Relaxed structures from a DFT study of interstitial B at the (101) twin boundary in MnP-type NiSi

They can include metastable forms and reference structures, such as a clean host or a free molecule. Learned potentials proposed many of the starting structures, and made any amorphous part.

A periodic cell (BNi112Si112), relaxed in r2SCAN with the first 40 atoms held:
225
Lattice="6.6893 7.5588 0 -6.6893 7.5588 0 0 0 26.6576" pbc="T T T"
Si -4.18 5.128 0.208
Si 2.509 5.129 0.208
Si -0.836 4.463 0.3
Ni -2.244 6.385 0.345
Ni 0.572 6.385 0.345
Ni 4.445 6.385 0.345
Si -0.836 12.023 0.3
Ni 0.572 13.943 0.345
Ni -2.636 4.137 1.7
Ni 0.964 4.137 1.699
Ni -2.636 11.696 1.7
Ni 0.964 11.696 1.699
Si 0.841 1.821 1.822
Ni -4.182 7.773 1.778
Ni 2.507 7.773 1.778
Si -2.514 9.378 1.822
Si 0.841 9.38 1.822
Si 4.175 9.378 1.822
Ni -0.835 7.816 1.908
Ni 5.854 7.816 1.908
Ni -0.835 4.036 24.75
Ni -0.835 11.595 24.75
Si -2.514 5.599 24.836
Si 0.841 5.6 24.835
Si 4.175 5.599 24.836
Si 0.841 13.159 24.835
Ni 2.507 3.994 24.88
Ni 2.507 11.553 24.88
Ni -5.725 7.917 24.958
Ni -2.636 7.916 24.958
Ni 0.964 7.916 24.958
Ni 4.053 7.916 24.958
Ni -2.244 2.605 26.313
Ni 0.572 2.605 26.313
Ni -2.244 10.165 26.313
Ni 0.572 10.164 26.313
Si -0.836 8.243 26.357
Si 5.853 8.243 26.357
Si -4.18 8.908 26.449
Si 2.509 8.908 26.449
Si -2.507 6.303 2.584
Si 0.832 6.301 2.584
Si 4.183 6.302 2.584
Si 0.831 13.86 2.584
Si -0.836 4.365 3.192
Si -0.836 11.924 3.192
Si 2.508 4.4 3.314
Si 2.507 11.959 3.315
Si -4.183 8.858 3.827
Si 2.508 8.858 3.827
Si -0.838 1.299 3.884
Si -0.836 8.857 3.884
Ni -2.506 2.862 4.027
Ni 0.83 2.862 4.026
Ni -2.505 10.419 4.025
Ni 0.83 10.421 4.026
Ni -4.184 6.606 4.132
Ni -0.836 6.57 4.138
Ni 2.507 6.605 4.133
Ni -0.837 14.128 4.139
Ni -0.834 4.359 5.5
Ni 2.508 4.357 5.542
Ni -5.85 8.208 5.457
Ni -2.514 8.204 5.453
Ni 0.845 8.208 5.457
Ni 4.175 8.208 5.455
Ni -0.834 11.918 5.501
Ni 2.507 11.917 5.542
Si -2.507 5.938 5.678
Si 0.835 5.946 5.689
Si 4.182 5.941 5.679
Si 0.836 13.505 5.689
Si -2.507 2.85 6.295
Si 0.831 2.852 6.297
Si -2.507 10.404 6.291
Si 0.833 10.41 6.298
Si -4.185 8.48 7.025
Si -0.833 8.475 7.02
Si 2.506 8.485 7.032
Si 5.855 8.479 7.027
Si -4.184 5.389 7.647
Si -0.836 5.381 7.633
Si 2.51 5.391 7.644
Si -0.841 12.942 7.631
Ni -5.858 6.97 7.821
Ni -2.509 6.97 7.786
Ni 0.834 6.97 7.821
Ni 4.179 6.976 7.781
Ni -0.841 3.122 7.87
Ni 2.513 3.123 7.866
Ni -0.844 10.679 7.861
Ni 2.511 10.684 7.875
Ni -2.507 4.727 9.195
Ni 0.845 4.756 9.184
Ni -2.507 12.277 9.198
Ni 0.826 12.315 9.184
Ni -4.185 8.458 9.292
Ni -0.832 8.458 9.292
Ni 2.51 8.48 9.302
Ni 5.852 8.479 9.302
Si 0.839 2.472 9.438
Si 0.831 10.031 9.438
Si -2.509 10.022 9.482
Si 4.181 10.041 9.505
Si -2.508 6.927 10.019
Si 4.181 6.929 10.011
Si -5.851 6.966 10.117
Si 0.831 6.966 10.118
Si -4.197 5.021 10.734
Si -0.82 5.022 10.734
Si 2.513 5.046 10.73
Si -0.841 12.606 10.73
Ni 0.864 3.527 11.422
Ni 0.804 11.086 11.422
Si -0.838 1.979 11.514
Ni -2.509 3.584 11.547
Si -4.201 9.477 11.474
Si -0.821 9.476 11.473
Si 2.506 9.539 11.514
Ni -4.071 7.17 11.625
Ni -0.948 7.171 11.627
Ni 2.611 7.22 11.605
Ni 5.749 7.221 11.606
Ni -2.51 11.07 11.573
Ni -0.557 4.933 12.98
Ni 2.348 4.963 12.997
Si -5.871 6.853 13.036
Si 0.853 6.853 13.036
Ni -0.676 12.523 12.997
Ni 2.227 12.492 12.98
Si -2.51 6.146 13.095
Si 4.18 6.551 13.15
Si -2.51 9.707 13.482
B -2.509 11.842 13.514
Si 0.863 3.078 13.623
Si 4.18 10.097 13.558
Si 0.809 10.636 13.622
Ni -0.621 1.169 13.682
Ni -4.486 8.698 13.663
Ni -0.533 8.699 13.663
Ni 2.292 8.727 13.682
Ni -0.906 3.436 15.037
Ni 2.757 3.461 14.972
Ni -1.086 11.02 14.97
Ni 2.577 10.996 15.038
Si -4.191 5.749 15.141
Si -0.83 5.748 15.142
Ni -2.509 7.344 15.067
Si 2.531 5.782 15.201
Ni -5.865 7.311 15.239
Ni 0.844 7.311 15.239
Ni 4.18 7.398 15.195
Si -0.863 13.34 15.202
Si -0.818 1.297 15.934
Si -4.177 8.82 15.896
Si -0.841 8.821 15.896
Si 2.49 8.855 15.934
Si 0.887 3.218 16.515
Si 0.783 10.778 16.515
Si -2.508 3.191 16.62
Si -2.508 10.709 16.695
Si -2.508 6.263 17.14
Si 0.83 6.274 17.226
Si 4.181 6.284 17.208
Si 0.841 13.833 17.225
Ni -0.828 4.707 17.349
Ni 2.5 12.267 17.349
Ni 2.513 4.711 17.366
Ni -0.841 12.269 17.366
Ni 0.855 1.006 17.462
Ni -2.507 8.511 17.455
Ni 4.182 8.545 17.471
Ni 0.815 8.565 17.462
Ni 0.849 3.21 18.828
Ni -4.168 6.919 18.782
Ni -0.851 6.915 18.787
Ni 2.502 6.925 18.794
Ni 5.857 6.922 18.798
Ni 0.818 10.769 18.829
Ni -2.509 3.207 18.859
Ni -2.509 10.771 18.898
Si -0.827 1.626 19.016
Si -4.177 9.18 19.019
Si -0.843 9.172 19.033
Si 2.496 9.193 19.004
Si -0.836 4.705 19.622
Si 2.502 4.726 19.639
Si -0.831 12.279 19.644
Si 2.507 12.271 19.618
Si -5.848 6.645 20.361
Si -2.507 6.632 20.365
Si 0.824 6.645 20.362
Si 4.182 6.648 20.365
Si 0.837 2.181 20.963
Si -2.507 9.73 20.991
Si 0.834 9.74 20.964
Si 4.183 9.73 20.971
Ni -4.18 8.146 21.118
Ni 2.504 8.153 21.112
Ni -2.514 4.433 21.2
Ni 0.836 4.44 21.199
Ni -0.836 8.147 21.16
Ni 5.858 8.153 21.153
Ni -2.515 12 21.207
Ni 0.847 12 21.199
Ni -0.837 2.797 22.518
Ni 2.505 2.834 22.527
Ni -0.834 10.357 22.521
Ni 2.508 10.391 22.524
Ni -5.856 6.647 22.631
Ni -2.505 6.645 22.632
Ni 0.827 6.647 22.632
Ni 4.184 6.648 22.632
Si -4.18 5.082 22.831
Si -0.839 5.082 22.775
Si 2.505 5.085 22.831
Si -0.835 12.644 22.776
Si -4.182 8.185 23.345
Si 2.507 8.184 23.341
Si -0.836 8.149 23.467
Si 5.854 8.148 23.461
Si 0.83 2.523 24.073
Si -2.506 10.084 24.074
Si 0.833 10.082 24.074
Si 4.184 10.082 24.073

A periodic cell (BNi112Si112), relaxed in r2SCAN with the first 40 atoms held:
225
Lattice="6.6893 7.5588 0 -6.6893 7.5588 0 0 0 26.6576" pbc="T T T"
Si -4.18 5.128 0.208
Si 2.509 5.129 0.208
Si -0.836 4.463 0.3
Ni -2.244 6.385 0.345
Ni 0.572 6.385 0.345
Ni 4.445 6.385 0.345
Si -0.836 12.023 0.3
Ni 0.572 13.943 0.345
Ni -2.636 4.137 1.7
Ni 0.964 4.137 1.699
Ni -2.636 11.696 1.7
Ni 0.964 11.696 1.699
Si 0.841 1.821 1.822
Ni -4.182 7.773 1.778
Ni 2.507 7.773 1.778
Si -2.514 9.378 1.822
Si 0.841 9.38 1.822
Si 4.175 9.378 1.822
Ni -0.835 7.816 1.908
Ni 5.854 7.816 1.908
Ni -0.835 4.036 24.75
Ni -0.835 11.595 24.75
Si -2.514 5.599 24.836
Si 0.841 5.6 24.835
Si 4.175 5.599 24.836
Si 0.841 13.159 24.835
Ni 2.507 3.994 24.88
Ni 2.507 11.553 24.88
Ni -5.725 7.917 24.958
Ni -2.636 7.916 24.958
Ni 0.964 7.916 24.958
Ni 4.053 7.916 24.958
Ni -2.244 2.605 26.313
Ni 0.572 2.605 26.313
Ni -2.244 10.165 26.313
Ni 0.572 10.164 26.313
Si -0.836 8.243 26.357
Si 5.853 8.243 26.357
Si -4.18 8.908 26.449
Si 2.509 8.908 26.449
Si -2.507 6.305 2.58
Si 0.835 6.302 2.582
Si 4.183 6.302 2.582
Si 0.828 13.861 2.583
Si -0.839 4.37 3.18
Si -0.837 11.926 3.193
Si 2.507 4.403 3.314
Si 2.51 11.966 3.305
Si -4.185 8.866 3.82
Si 2.513 8.857 3.824
Si -0.845 1.298 3.882
Si -0.834 8.867 3.876
Ni -2.507 2.861 4.027
Ni 0.822 2.866 4.009
Ni -2.506 10.427 4.021
Ni 0.838 10.426 4.01
Ni -4.185 6.613 4.124
Ni -0.836 6.576 4.129
Ni 2.51 6.606 4.134
Ni -0.841 14.129 4.139
Ni -5.854 8.211 5.447
Ni -2.515 8.223 5.44
Ni 0.846 8.211 5.447
Ni -0.84 4.356 5.481
Ni 2.5 4.373 5.544
Ni 4.175 8.205 5.461
Ni -0.827 11.931 5.504
Ni 2.514 11.912 5.526
Si -2.508 5.94 5.647
Si 4.182 5.942 5.689
Si 0.824 5.953 5.682
Si 0.846 13.512 5.682
Si -2.507 2.844 6.3
Si 0.801 2.851 6.263
Si -2.508 10.43 6.288
Si 0.862 10.409 6.264
Si -4.186 8.5 6.999
Si -0.833 8.494 6.994
Si 2.499 8.474 7.037
Si 5.86 8.469 7.033
Si -4.182 5.375 7.623
Si -0.839 5.367 7.608
Si 2.477 5.429 7.646
Si -0.809 12.98 7.633
Ni -2.51 6.964 7.723
Ni 2.44 3.156 7.839
Ni -5.822 6.986 7.83
Ni 0.797 6.986 7.829
Ni 4.179 6.979 7.796
Ni -0.775 10.712 7.833
Ni -0.832 3.112 7.869
Ni 2.5 10.675 7.874
Ni -2.507 4.676 9.173
Ni 0.819 4.776 9.201
Ni 4.182 4.788 9.194
Si -2.51 10.158 9.181
Ni 0.849 12.335 9.201
Ni -4.107 8.479 9.273
Ni -0.911 8.479 9.271
Ni 2.49 8.467 9.306
Ni 5.87 8.466 9.307
Si 0.85 2.468 9.455
Si 0.818 10.028 9.454
Si 4.18 10.002 9.495
Si -2.508 6.798 9.916
Si 4.18 6.972 10.043
Si -5.815 6.993 10.13
Si 0.794 6.993 10.129
Si -4.168 5.045 10.754
Si -0.849 5.047 10.756
Si 2.511 5.038 10.751
B -2.508 8.826 10.756
Si -0.84 12.599 10.752
Ni 0.811 3.544 11.424
Ni 0.856 11.104 11.424
Si -0.852 1.949 11.514
Ni -2.509 3.55 11.543
Si 2.52 9.51 11.514
Ni -2.51 11.002 11.451
Ni 2.583 7.196 11.63
Ni 5.777 7.196 11.631
Ni -3.933 7.303 11.603
Ni -1.086 7.305 11.603
Si -4.28 9.573 11.669
Si -0.739 9.573 11.672
Ni -0.609 4.957 12.994
Ni 2.267 4.959 12.993
Si -5.802 6.883 13.03
Si 0.784 6.885 13.03
Ni -0.598 12.516 12.993
Ni 2.28 12.516 12.993
Si 4.179 6.326 13.135
Si -2.51 6.238 13.196
Si 4.181 10.021 13.546
Si 0.825 3.097 13.65
Si -2.509 10.161 13.609
Si 0.848 10.655 13.649
Ni -0.592 1.167 13.685
Ni -4.413 8.738 13.744
Ni -0.606 8.737 13.745
Ni 2.264 8.725 13.685
Ni -0.967 3.425 15.046
Ni 2.638 10.983 15.048
Ni 2.593 3.451 15.079
Ni 4.18 7.357 15.142
Ni -0.921 11.01 15.077
Si -4.179 5.743 15.174
Si -0.842 5.742 15.175
Si 2.509 5.756 15.165
Ni -5.846 7.307 15.246
Ni 0.826 7.307 15.246
Ni -2.51 7.357 15.16
Si -0.839 13.314 15.165
Si -0.831 1.261 15.929
Si 2.503 8.818 15.929
Si -4.187 8.834 15.967
Si -0.831 8.834 15.968
Si 0.814 3.198 16.558
Si 0.856 10.756 16.558
Si -2.508 3.157 16.663
Si -2.507 10.733 16.658
Si -2.509 6.269 17.192
Si 0.833 6.264 17.227
Si 4.181 6.257 17.176
Si 0.838 13.823 17.226
Ni -0.838 4.702 17.377
Ni 2.5 4.704 17.376
Ni -0.828 12.262 17.377
Ni 2.51 12.261 17.377
Ni 0.826 0.987 17.491
Ni -2.508 8.523 17.494
Ni 0.844 8.546 17.491
Ni 4.183 8.511 17.478
Ni -4.182 6.918 18.802
Ni -0.838 6.914 18.806
Ni 2.514 6.909 18.797
Ni 5.846 6.906 18.802
Ni -2.509 3.202 18.888
Ni 0.825 3.202 18.854
Ni -2.509 10.761 18.888
Ni 0.841 10.761 18.853
Si -0.842 1.609 19.04
Si -4.19 9.184 19.026
Si -0.831 9.176 19.039
Si 2.512 9.176 19.026
Si -0.836 4.71 19.647
Si 2.505 4.709 19.641
Si -0.833 12.262 19.645
Si 2.507 12.274 19.642
Si -5.86 6.639 20.37
Si -2.507 6.637 20.372
Si 0.836 6.639 20.369
Si 4.183 6.631 20.373
Si 0.832 2.173 20.979
Si -2.507 9.724 20.989
Si 0.84 9.731 20.978
Si 4.182 9.725 20.99
Ni -4.183 8.144 21.123
Ni 2.51 8.141 21.125
Ni -2.515 4.434 21.213
Ni 0.84 4.435 21.21
Ni -0.833 8.145 21.165
Ni 5.853 8.143 21.168
Ni -2.514 11.989 21.213
Ni 0.843 11.994 21.21
Ni -0.838 2.796 22.526
Ni -4.183 10.389 22.53
Ni -0.835 10.353 22.524
Ni 2.508 10.39 22.532
Ni -5.86 6.646 22.638
Ni -2.505 6.646 22.637
Ni 0.831 6.646 22.637
Ni 4.184 6.645 22.638
Si -4.182 5.084 22.835
Si -0.837 5.084 22.779
Si 2.507 5.082 22.834
Si -0.837 12.641 22.778
Si -4.182 8.183 23.348
Si 2.507 8.184 23.348
Si -0.836 8.147 23.47
Si 5.852 8.147 23.471
Si 0.832 2.523 24.075
Si -2.506 10.083 24.075
Si 0.832 10.082 24.076
Si 4.183 10.083 24.077

A periodic cell (BNi112Si112), relaxed in r2SCAN with the first 40 atoms held:
225
Lattice="6.6893 7.5588 0 -6.6893 7.5588 0 0 0 26.6576" pbc="T T T"
Si -4.18 5.128 0.208
Si 2.509 5.129 0.208
Si -0.836 4.463 0.3
Ni -2.244 6.385 0.345
Ni 0.572 6.385 0.345
Ni 4.445 6.385 0.345
Si -0.836 12.023 0.3
Ni 0.572 13.943 0.345
Ni -2.636 4.137 1.7
Ni 0.964 4.137 1.699
Ni -2.636 11.696 1.7
Ni 0.964 11.696 1.699
Si 0.841 1.821 1.822
Ni -4.182 7.773 1.778
Ni 2.507 7.773 1.778
Si -2.514 9.378 1.822
Si 0.841 9.38 1.822
Si 4.175 9.378 1.822
Ni -0.835 7.816 1.908
Ni 5.854 7.816 1.908
Ni -0.835 4.036 24.75
Ni -0.835 11.595 24.75
Si -2.514 5.599 24.836
Si 0.841 5.6 24.835
Si 4.175 5.599 24.836
Si 0.841 13.159 24.835
Ni 2.507 3.994 24.88
Ni 2.507 11.553 24.88
Ni -5.725 7.917 24.958
Ni -2.636 7.916 24.958
Ni 0.964 7.916 24.958
Ni 4.053 7.916 24.958
Ni -2.244 2.605 26.313
Ni 0.572 2.605 26.313
Ni -2.244 10.165 26.313
Ni 0.572 10.164 26.313
Si -0.836 8.243 26.357
Si 5.853 8.243 26.357
Si -4.18 8.908 26.449
Si 2.509 8.908 26.449
Si -2.506 6.302 2.584
Si 0.831 6.301 2.584
Si 4.183 6.303 2.584
Si 0.832 13.86 2.584
Si -0.836 4.366 3.192
Si -0.836 11.924 3.193
Si 2.507 4.401 3.315
Si 2.508 11.959 3.314
Si -4.181 8.858 3.827
Si 2.506 8.858 3.827
Si -0.836 1.299 3.884
Si -0.838 8.858 3.884
Ni -2.505 2.861 4.025
Ni 0.83 2.862 4.027
Ni -2.506 10.421 4.027
Ni 0.829 10.421 4.026
Ni -4.183 6.605 4.133
Ni -0.837 6.569 4.139
Ni 2.506 6.606 4.132
Ni -0.837 14.129 4.138
Ni -0.834 4.359 5.5
Ni 2.507 4.358 5.542
Ni -5.845 8.208 5.457
Ni -2.515 8.208 5.454
Ni 0.839 8.208 5.457
Ni 4.175 8.204 5.453
Ni -0.834 11.918 5.5
Ni 2.508 11.917 5.542
Si -2.507 5.941 5.679
Si 0.836 5.947 5.689
Si 4.182 5.938 5.679
Si 0.835 13.505 5.689
Si -2.507 2.845 6.291
Si 0.833 2.851 6.298
Si -2.507 10.409 6.295
Si 0.831 10.411 6.297
Si -4.183 8.485 7.032
Si -0.835 8.479 7.027
Si 2.505 8.48 7.025
Si 5.856 8.475 7.02
Si -4.18 5.391 7.644
Si -0.841 5.383 7.631
Si 2.505 5.39 7.648
Si -0.836 12.94 7.633
Ni -5.856 6.97 7.821
Ni -2.51 6.976 7.781
Ni 0.831 6.971 7.821
Ni 4.18 6.97 7.786
Ni -0.844 3.12 7.862
Ni 2.511 3.125 7.875
Ni -0.841 10.681 7.871
Ni 2.513 10.682 7.866
Ni -2.507 4.718 9.198
Ni 4.182 4.728 9.195
Ni 0.826 4.756 9.184
Ni 0.845 12.315 9.184
Ni -4.179 8.481 9.302
Ni -0.838 8.48 9.302
Ni 2.504 8.459 9.292
Ni 5.857 8.459 9.292
Si 0.831 2.473 9.438
Si 0.839 10.031 9.438
Si -2.508 10.042 9.505
Si 4.18 10.022 9.482
Si -2.508 6.929 10.011
Si 4.181 6.928 10.019
Si -5.859 6.967 10.118
Si 0.838 6.966 10.117
Si -4.176 5.047 10.73
Si -0.841 5.048 10.73
Si 2.492 5.021 10.734
Si -0.82 12.581 10.734
Ni 0.804 3.527 11.422
Ni 0.864 11.086 11.423
Si -0.821 1.918 11.473
Si -4.183 9.539 11.514
Si -0.838 9.538 11.513
Si 2.489 9.477 11.474
Ni -2.509 11.143 11.547
Ni -2.51 3.512 11.572
Ni -4.079 7.221 11.604
Ni -0.94 7.221 11.606
Ni 2.618 7.171 11.625
Ni 5.741 7.171 11.627
Ni 2.227 4.934 12.98
Ni -4.342 4.964 12.997
Ni -0.676 4.964 12.997
Si -5.836 6.853 13.036
Si 0.818 6.853 13.036
Ni -0.557 12.492 12.98
Si 4.179 6.145 13.095
Si -2.51 6.552 13.149
B -2.509 4.284 13.514
Si 4.179 9.707 13.481
Si 0.809 3.078 13.623
Si -2.509 10.096 13.558
Si 0.863 10.636 13.623
Ni -0.533 1.14 13.663
Ni -4.398 8.727 13.682
Ni -0.621 8.728 13.682
Ni 2.203 8.698 13.663
Ni 2.577 3.437 15.038
Ni -1.086 3.462 14.971
Ni -0.907 10.995 15.036
Ni 2.757 11.021 14.972
Si 2.498 5.75 15.141
Ni 4.181 7.345 15.067
Si -0.83 13.307 15.142
Si -4.158 5.782 15.201
Si -0.862 5.781 15.203
Ni -5.845 7.311 15.239
Ni 0.824 7.311 15.239
Ni -2.51 7.398 15.194
Si -0.841 1.263 15.896
Si 2.513 8.821 15.896
Si -4.2 8.856 15.934
Si -0.818 8.856 15.933
Si 0.783 3.22 16.515
Si 0.887 10.777 16.515
Si -2.508 10.75 16.62
Si -2.508 3.151 16.695
Si 4.181 6.263 17.14
Si -2.509 6.284 17.208
Si 0.841 6.275 17.225
Si 0.829 13.834 17.226
Ni 2.501 4.709 17.349
Ni -0.828 12.267 17.349
Ni -0.841 4.711 17.367
Ni 2.513 12.27 17.366
Ni 0.815 1.006 17.462
Ni -2.508 8.545 17.471
Ni 4.182 8.512 17.454
Ni 0.855 8.565 17.462
Ni 0.818 3.21 18.829
Ni -4.188 6.926 18.794
Ni -0.832 6.922 18.799
Ni 2.521 6.919 18.782
Ni 5.839 6.916 18.787
Ni 0.848 10.769 18.828
Ni -2.509 3.213 18.898
Ni -2.509 10.766 18.859
Si -0.843 1.614 19.033
Si -4.193 9.194 19.004
Si -0.827 9.186 19.016
Si 2.512 9.181 19.019
Si -0.831 4.72 19.644
Si 2.507 4.712 19.618
Si -0.836 12.265 19.622
Si 2.502 12.285 19.639
Si -5.866 6.645 20.362
Si -2.507 6.648 20.365
Si 0.841 6.645 20.361
Si 4.183 6.633 20.365
Si 0.834 2.182 20.964
Si -2.507 9.73 20.971
Si 0.837 9.74 20.963
Si 4.182 9.73 20.991
Ni 2.51 8.146 21.118
Ni -4.185 8.153 21.112
Ni -2.515 4.441 21.207
Ni 0.847 4.441 21.199
Ni 5.853 8.148 21.16
Ni -0.831 8.154 21.153
Ni -2.514 11.993 21.2
Ni 0.836 11.999 21.199
Ni -0.834 2.799 22.521
Ni -4.182 10.391 22.524
Ni -0.837 10.356 22.518
Ni 2.504 10.393 22.527
Ni -5.862 6.647 22.632
Ni -2.505 6.648 22.632
Ni 0.833 6.647 22.631
Ni 4.185 6.646 22.632
Si -4.184 5.086 22.831
Si -0.835 5.085 22.776
Si 2.509 5.082 22.831
Si -0.839 12.641 22.775
Si -4.183 8.184 23.341
Si 2.507 8.185 23.345
Si -0.836 8.148 23.461
Si 5.853 8.149 23.467
Si 0.833 2.523 24.073
Si -2.506 10.082 24.073
Si 0.83 10.082 24.073
Si 4.183 10.084 24.074

A periodic cell (BNi112Si112), relaxed in r2SCAN with the first 40 atoms held:
225
Lattice="6.6893 7.5588 0 -6.6893 7.5588 0 0 0 26.6576" pbc="T T T"
Si -4.18 5.128 0.208
Si 2.509 5.129 0.208
Si -0.836 4.463 0.3
Ni -2.244 6.385 0.345
Ni 0.572 6.385 0.345
Ni 4.445 6.385 0.345
Si -0.836 12.023 0.3
Ni 0.572 13.943 0.345
Ni -2.636 4.137 1.7
Ni 0.964 4.137 1.699
Ni -2.636 11.696 1.7
Ni 0.964 11.696 1.699
Si 0.841 1.821 1.822
Ni -4.182 7.773 1.778
Ni 2.507 7.773 1.778
Si -2.514 9.378 1.822
Si 0.841 9.38 1.822
Si 4.175 9.378 1.822
Ni -0.835 7.816 1.908
Ni 5.854 7.816 1.908
Ni -0.835 4.036 24.75
Ni -0.835 11.595 24.75
Si -2.514 5.599 24.836
Si 0.841 5.6 24.835
Si 4.175 5.599 24.836
Si 0.841 13.159 24.835
Ni 2.507 3.994 24.88
Ni 2.507 11.553 24.88
Ni -5.725 7.917 24.958
Ni -2.636 7.916 24.958
Ni 0.964 7.916 24.958
Ni 4.053 7.916 24.958
Ni -2.244 2.605 26.313
Ni 0.572 2.605 26.313
Ni -2.244 10.165 26.313
Ni 0.572 10.164 26.313
Si -0.836 8.243 26.357
Si 5.853 8.243 26.357
Si -4.18 8.908 26.449
Si 2.509 8.908 26.449
Si -2.506 6.302 2.584
Si 0.832 6.301 2.584
Si 4.183 6.302 2.584
Si 0.832 13.86 2.584
Si -0.837 4.366 3.192
Si -0.837 11.925 3.193
Si 2.509 4.401 3.314
Si 2.509 11.96 3.315
Si -4.181 8.859 3.827
Si 2.507 8.858 3.828
Si -0.838 1.299 3.884
Si -0.836 8.858 3.884
Ni -2.505 2.863 4.026
Ni 0.83 2.862 4.025
Ni -2.504 10.421 4.026
Ni 0.83 10.422 4.027
Ni -4.181 6.607 4.132
Ni -0.838 6.569 4.138
Ni 2.508 6.606 4.133
Ni -0.839 14.129 4.138
Ni -0.836 4.36 5.5
Ni 2.51 4.359 5.542
Ni -5.847 8.205 5.453
Ni -2.511 8.208 5.456
Ni 0.842 8.21 5.455
Ni 4.172 8.209 5.457
Ni -0.837 11.919 5.5
Ni 2.51 11.917 5.542
Si -2.507 5.947 5.688
Si 0.835 5.942 5.68
Si 4.183 5.947 5.688
Si 0.835 13.498 5.679
Si 0.832 2.846 6.291
Si -2.507 2.853 6.297
Si -2.505 10.412 6.298
Si 0.832 10.41 6.295
Si -4.177 8.482 7.025
Si -0.839 8.48 7.027
Si 2.51 8.486 7.032
Si 5.849 8.476 7.02
Si -4.18 5.39 7.647
Si -0.835 5.385 7.631
Si 2.504 5.392 7.644
Si -0.84 12.942 7.634
Ni -5.856 6.971 7.786
Ni -2.509 6.972 7.821
Ni 0.833 6.978 7.782
Ni 4.179 6.972 7.82
Ni -0.831 3.122 7.862
Ni 2.501 3.125 7.866
Ni -0.833 10.682 7.871
Ni 2.504 10.685 7.875
Ni 0.835 4.72 9.198
Ni -2.497 4.758 9.184
Ni 4.173 4.758 9.184
Ni 0.835 12.288 9.195
Ni -4.176 8.46 9.292
Ni -0.835 8.481 9.302
Ni 2.507 8.482 9.302
Ni 5.849 8.46 9.292
Si -2.513 10.033 9.438
Si 4.185 10.033 9.438
Si 0.835 2.465 9.481
Si 0.835 10.043 9.505
Si -5.855 6.929 10.019
Si 0.835 6.932 10.012
Si -2.512 6.967 10.117
Si 4.185 6.967 10.116
Si -4.164 5.022 10.733
Si -0.831 5.049 10.73
Si 2.504 5.049 10.729
Si -0.853 12.582 10.734
Ni -2.479 3.529 11.423
Ni -2.54 11.088 11.423
Si -0.855 1.92 11.473
Si -4.165 9.479 11.473
Si -0.839 9.541 11.514
Si 2.507 9.541 11.514
Ni 0.834 11.144 11.547
Ni 0.834 3.513 11.572
Ni -4.292 7.173 11.625
Ni -0.736 7.223 11.605
Ni 2.407 7.223 11.604
Ni 5.963 7.173 11.626
Ni -3.902 4.934 12.979
Ni -0.995 4.966 12.996
Ni 2.668 4.966 12.996
Si -2.492 6.854 13.037
Si 4.163 6.854 13.037
Ni -1.116 12.495 12.979
Si 0.836 6.557 13.148
Si 0.836 13.71 13.095
Si 0.835 2.148 13.48
B 0.837 4.284 13.512
Si -2.482 3.08 13.623
Si 0.836 10.102 13.558
Si -2.536 10.639 13.623
Ni -3.877 8.702 13.663
Ni -1.051 8.729 13.682
Ni 2.724 8.729 13.682
Ni 5.547 8.701 13.662
Ni -0.586 3.464 14.971
Ni 2.258 3.464 14.971
Ni -0.768 10.999 15.037
Ni 2.44 10.998 15.037
Si -4.173 5.752 15.14
Ni -5.854 7.348 15.067
Si -0.846 13.311 15.141
Si -0.814 5.784 15.201
Si 2.483 5.785 15.201
Ni -2.499 7.314 15.239
Ni 4.17 7.314 15.239
Ni 0.835 7.4 15.195
Si -0.832 1.265 15.895
Si -4.185 8.823 15.896
Si -0.854 8.859 15.933
Si 2.527 8.858 15.934
Si -2.455 3.221 16.514
Si -2.56 10.78 16.514
Si 0.836 10.752 16.62
Si 0.835 3.153 16.695
Si 0.835 13.824 17.139
Si -2.514 6.277 17.226
Si 0.835 6.286 17.208
Si 4.187 6.277 17.225
Ni -0.845 12.269 17.348
Ni 2.517 12.269 17.348
Ni -0.832 4.713 17.366
Ni 2.504 4.713 17.366
Ni 0.835 0.955 17.454
Ni 0.835 8.547 17.47
Ni -2.527 8.568 17.462
Ni 4.203 8.568 17.462
Ni -2.494 3.212 18.828
Ni -4.196 6.92 18.782
Ni -0.842 6.924 18.798
Ni 2.513 6.927 18.794
Ni 5.866 6.917 18.786
Ni -2.525 10.77 18.828
Ni 0.834 3.214 18.898
Ni 0.833 10.767 18.859
Si -0.832 1.615 19.032
Si -4.188 9.182 19.02
Si -0.848 9.187 19.015
Si 2.518 9.195 19.004
Si -0.842 4.721 19.644
Si 2.514 4.727 19.64
Si -0.838 12.266 19.622
Si 2.509 12.272 19.617
Si -5.857 6.633 20.366
Si -2.516 6.646 20.361
Si 0.833 6.649 20.365
Si 4.192 6.647 20.362
Si 0.836 2.173 20.991
Si -2.509 9.741 20.964
Si 0.836 9.731 20.97
Si 4.184 9.741 20.964
Ni -4.181 8.147 21.118
Ni 2.514 8.154 21.112
Ni -2.52 4.442 21.198
Ni 0.842 4.442 21.208
Ni 5.855 8.149 21.16
Ni -0.84 8.155 21.153
Ni -2.508 12 21.198
Ni 0.841 11.993 21.2
Ni -0.841 2.798 22.521
Ni -4.178 10.393 22.527
Ni -0.838 10.356 22.518
Ni 2.508 10.391 22.524
Ni -5.859 6.647 22.632
Ni -2.508 6.647 22.631
Ni 0.83 6.649 22.632
Ni 4.188 6.647 22.632
Si -4.183 5.082 22.831
Si -0.84 5.086 22.776
Si 2.51 5.086 22.831
Si -0.835 12.641 22.775
Si -4.181 8.185 23.345
Si 2.509 8.184 23.341
Si -0.838 8.148 23.461
Si 5.852 8.149 23.467
Si 0.832 2.525 24.073
Si -2.504 10.083 24.074
Si 0.832 10.081 24.072
Si 4.182 10.082 24.074
